Relaxed crystal structures

AcNi2As2 (I4/mmm), relaxed in r2SCAN:
{"group": "I4/mmm", "cell": {"a": 4.137, "c": 10.918}, "sites": [["Ac", "2a", 0, 0, 0], ["Ni", "4d", 0, 0.5, 0.25], ["As", "4e", 0, 0, 0.3539]]}

AcNi2As2 (P4/nmm), relaxed in r2SCAN:
{"group": "P4/nmm", "origin": 2, "cell": {"a": 4.332, "c": 9.59}, "sites": [["Ac", "2c", 0.25, 0.25, 0.2463], ["Ni", "2a", 0.75, 0.25, 0], ["Ni", "2c", 0.25, 0.25, 0.6114], ["As", "2b", 0.75, 0.25, 0.5], ["As", "2c", 0.25, 0.25, 0.8748]]}

AcNi2As2 (I4/mmm), relaxed in r2SCAN:
{"group": "I4/mmm", "cell": {"a": 4.29, "c": 29.528}, "sites": [["Ac", "2a", 0, 0, 0], ["Ac", "4e", 0, 0, 0.3328], ["Ni", "8g", 0, 0.5, 0.0853], ["Ni", "4e", 0, 0, 0.2128], ["As", "4e", 0, 0, 0.4511], ["As", "4e", 0, 0, 0.1263], ["As", "4d", 0, 0.5, 0.25]]}

AcNi2Sb2 (P4mm), relaxed in r2SCAN:
{"group": "P4mm", "cell": {"a": 4.525, "c": 17.043}, "sites": [["Ac", "1b", 0.5, 0.5, 0.2132], ["Ac", "1a", 0, 0, 0.4664], ["Ac", "1b", 0.5, 0.5, 0.7811], ["Ni", "2c", 0.5, 0, 0.0769], ["Ni", "1b", 0.5, 0.5, 0.5543], ["Ni", "1a", 0, 0, 0.7005], ["Ni", "2c", 0.5, 0, 0.925], ["Sb", "1b", 0.5, 0.5, -0.0006], ["Sb", "1a", 0, 0, 0.1494], ["Sb", "1b", 0.5, 0.5, 0.4039], ["Sb", "2c", 0.5, 0, 0.626], ["Sb", "1a", 0, 0, 0.8535]]}

AcNi2As2 (Pnma), relaxed in r2SCAN:
{"group": "Pnma", "cell": {"a": 8.712, "b": 4.148, "c": 10.416}, "sites": [["Ac", "4c", 0.2587, 0.75, 0.336], ["Ni", "4c", 0.039, 0.25, 0.1286], ["Ni", "4c", 0.4126, 0.75, 0.0447], ["As", "4c", 0.4664, 0.25, 0.1553], ["As", "4c", 0.1344, 0.75, 0.0536]]}

LaNi2As2 (Pnma), relaxed in r2SCAN:
{"group": "Pnma", "cell": {"a": 8.536, "b": 4.076, "c": 10.268}, "sites": [["La", "4c", 0.2592, 0.75, 0.3343], ["Ni", "4c", 0.0405, 0.25, 0.1266], ["Ni", "4c", 0.4151, 0.75, 0.0456], ["As", "4c", 0.4678, 0.25, 0.1582], ["As", "4c", 0.1388, 0.75, 0.0526]]}

AcNi2As2 (Pnma), relaxed in PBEsol:
{"group": "Pnma", "cell": {"a": 8.483, "b": 4.126, "c": 10.375}, "sites": [["Ac", "4c", 0.2572, 0.75, 0.3366], ["Ni", "4c", 0.0427, 0.25, 0.1319], ["Ni", "4c", 0.4124, 0.75, 0.0435], ["As", "4c", 0.4593, 0.25, 0.1546], ["As", "4c", 0.1316, 0.75, 0.0528]]}

AcPt2As2 (Pnma), relaxed in r2SCAN:
{"group": "Pnma", "cell": {"a": 8.892, "b": 4.375, "c": 11.036}, "sites": [["Ac", "4c", 0.2528, 0.75, 0.3345], ["Pt", "4c", 0.0378, 0.25, 0.1361], ["Pt", "4c", 0.4068, 0.75, 0.0449], ["As", "4c", 0.4553, 0.25, 0.1552], ["As", "4c", 0.1262, 0.75, 0.0541]]}

AcNi2As2 (Imm2), relaxed in r2SCAN:
{"group": "Imm2", "cell": {"a": 18.032, "b": 4.123, "c": 10.298}, "sites": [["Ac", "2a", 0, 0, 0.6492], ["Ac", "2b", 0, 0.5, 0.164], ["Ac", "4c", 0.2509, 0, 0.8333], ["Ni", "4c", 0.1422, 0, 0.1277], ["Ni", "4c", 0.3882, 0, 0.3688], ["Ni", "4c", 0.1694, 0, 0.5414], ["Ni", "4c", 0.413, 0, 0.9517], ["As", "4c", 0.305, 0, 0.5518], ["As", "4c", 0.071, 0, 0.9393], ["As", "4c", 0.3561, 0, 0.1518], ["As", "4c", 0.1036, 0, 0.3441]]}

AcNi2As2 (Imm2), relaxed in r2SCAN:
{"group": "Imm2", "cell": {"a": 35.525, "b": 4.133, "c": 10.353}, "sites": [["Ac", "2a", 0, 0, 0.6492], ["Ac", "2b", 0, 0.5, 0.1643], ["Ac", "4c", 0.1255, 0, 0.8309], ["Ac", "4c", 0.373, 0, 0.8326], ["Ac", "4c", 0.2481, 0, 0.6586], ["Ni", "4c", 0.0724, 0, 0.1281], ["Ni", "4c", 0.4439, 0, 0.3683], ["Ni", "4c", 0.0859, 0, 0.5408], ["Ni", "4c", 0.4554, 0, 0.9506], ["Ni", "4c", 0.3208, 0, 0.1221], ["Ni", "4c", 0.1973, 0, 0.3672], ["Ni", "4c", 0.3332, 0, 0.5401], ["Ni", "4c", 0.2099, 0, 0.9507], ["As", "4c", 0.4016, 0, 0.5518], ["As", "4c", 0.036, 0, 0.9403], ["As", "4c", 0.4275, 0, 0.1512], ["As", "4c", 0.0527, 0, 0.3437], ["As", "4c", 0.1546, 0, 0.5482], ["As", "4c", 0.2785, 0, 0.9407], ["As", "4c", 0.1798, 0, 0.1509], ["As", "4c", 0.3032, 0, 0.3395]]}

LaNi2As2 (Imm2), relaxed in r2SCAN:
{"group": "Imm2", "cell": {"a": 34.758, "b": 4.061, "c": 10.201}, "sites": [["La", "2a", 0, 0, 0.6492], ["La", "2b", 0, 0.5, 0.1526], ["La", "4c", 0.1252, 0, 0.8205], ["La", "4c", 0.3742, 0, 0.8247], ["La", "4c", 0.2479, 0, 0.6526], ["Ni", "4c", 0.073, 0, 0.1218], ["Ni", "4c", 0.443, 0, 0.3607], ["Ni", "4c", 0.0843, 0, 0.5309], ["Ni", "4c", 0.4606, 0, 0.9428], ["Ni", "4c", 0.3215, 0, 0.1108], ["Ni", "4c", 0.1971, 0, 0.3627], ["Ni", "4c", 0.3325, 0, 0.5335], ["Ni", "4c", 0.2092, 0, 0.942], ["As", "4c", 0.4001, 0, 0.5444], ["As", "4c", 0.0359, 0, 0.9334], ["As", "4c", 0.429, 0, 0.1419], ["As", "4c", 0.0506, 0, 0.3339], ["As", "4c", 0.1523, 0, 0.5389], ["As", "4c", 0.2772, 0, 0.9336], ["As", "4c", 0.1799, 0, 0.1467], ["As", "4c", 0.3039, 0, 0.3281]]}

AcNi2As2 (P21/m), relaxed in r2SCAN:
{"group": "P2_1/m", "cell": {"a": 12.74, "b": 4.21, "c": 10.467, "beta": 97.93}, "sites": [["Ac", "2e", 0.1684, 0.25, 0.3682], ["Ac", "2e", 0.1746, 0.75, 0.8657], ["Ac", "2e", 0.5055, 0.75, 0.7489], ["Ni", "2e", 0.027, 0.25, 0.6351], ["Ni", "2e", 0.0579, 0.25, 0.0536], ["Ni", "2e", 0.3034, 0.75, 0.1907], ["Ni", "2e", 0.2789, 0.75, 0.5932], ["Ni", "2e", 0.3802, 0.25, 0.9349], ["Ni", "2e", 0.4036, 0.25, 0.5309], ["As", "2e", 0.0886, 0.75, 0.568], ["As", "2e", 0.0275, 0.75, 0.1601], ["As", "2e", 0.2475, 0.25, 0.0943], ["As", "2e", 0.3117, 0.25, 0.7084], ["As", "2e", 0.4183, 0.75, 0.0282], ["As", "2e", 0.3789, 0.75, 0.4172]]}
